Hf6Sn2As (P-62m)

This crystal was derived from Hf6Sb2As (P-62m; itself a constructed crystal) by replacing Sb by Sn.

Method
Structure relaxed by r2SCAN in our DFT code. Relaxed separately: the hybrid HSE06 (our DFT code), PBEsol (our DFT code) and the hybrid HISS+SOC (our DFT code).

Computing times, on virtual CPUs of a shared AMD EPYC server
Method | k-points | One run
r2SCAN (our DFT code) | 5×5×8 | 95 s on 1 CPU
PBEsol (our DFT code) | 5×5×8 | 50 s on 1 CPU
MS-B86bl (VASP) | 5×5×8 | not given
r2SCAN+SOC (our DFT code) | 5×5×8 | 1.9 min on 2 CPUs
HSE06 (our DFT code) | 5×5×8 | 83 s on 8 CPUs
HISS+SOC (our DFT code) | 5×5×8 | 5.6 min on 16 CPUs
One run is the wall time to compute the 9-atom cell from scratch, at fixed geometry with those k-points, plus any analysis of its bands, orbitals and charges, which differs between methods.

HSE06 tends to make a metal's bands too wide and its moments too large, so a GGA is often nearer to measurement. HISS+SOC tends to make a metal's bands too wide and its moments too large, so a GGA is often nearer to measurement. HISS is a doubly range-separated hybrid on PBE, with exact exchange only at middle range. The density of states is a broadened average over interpolated bands, and can be 20% or more from the value at the Fermi level itself.

Structure
data_Hf6Sn2As
_symmetry_space_group_name_H-M 'P-62m'
_symmetry_Int_Tables_number 189
_cell_length_a 7.565
_cell_length_b 7.565
_cell_length_c 3.807
_cell_angle_alpha 90
_cell_angle_beta 90
_cell_angle_gamma 120
loop_
_atom_site_label
_atom_site_fract_x
_atom_site_fract_y
_atom_site_fract_z
As1 0 0 0.5
Sn1 0.3333 0.6667 0
Hf1 0 0.7509 0
Hf2 0 0.3941 0.5

Properties
Property | r2SCAN | HSE06 | PBEsol | HISS+SOC
Formation energy (eV/atom) | −0.580 | −0.610 | −0.579 | n/a
Volume per atom (Å³) | 20.96 | 21.02 | 20.50 | 20.81
Bulk modulus (GPa) | 132 | n/a | 133 | n/a
Density of states at E_F (states/eV per atom) | 0.37 | 0.28 | 0.43 | 0.26
Shear modulus (GPa) | 62 | n/a | 60 | n/a
Debye temperature from elasticity (K) | 273 | n/a | 266 | n/a
Highest phonon at Γ (cm⁻¹) | n/a | n/a | 270 | n/a

It has no band gap in r2SCAN, and the states at the Fermi level are mainly Hf d. It has none in HSE06 or HISS+SOC either.

Stability
At 0 K, PBEsol finds no imaginary vibration at the zone centre.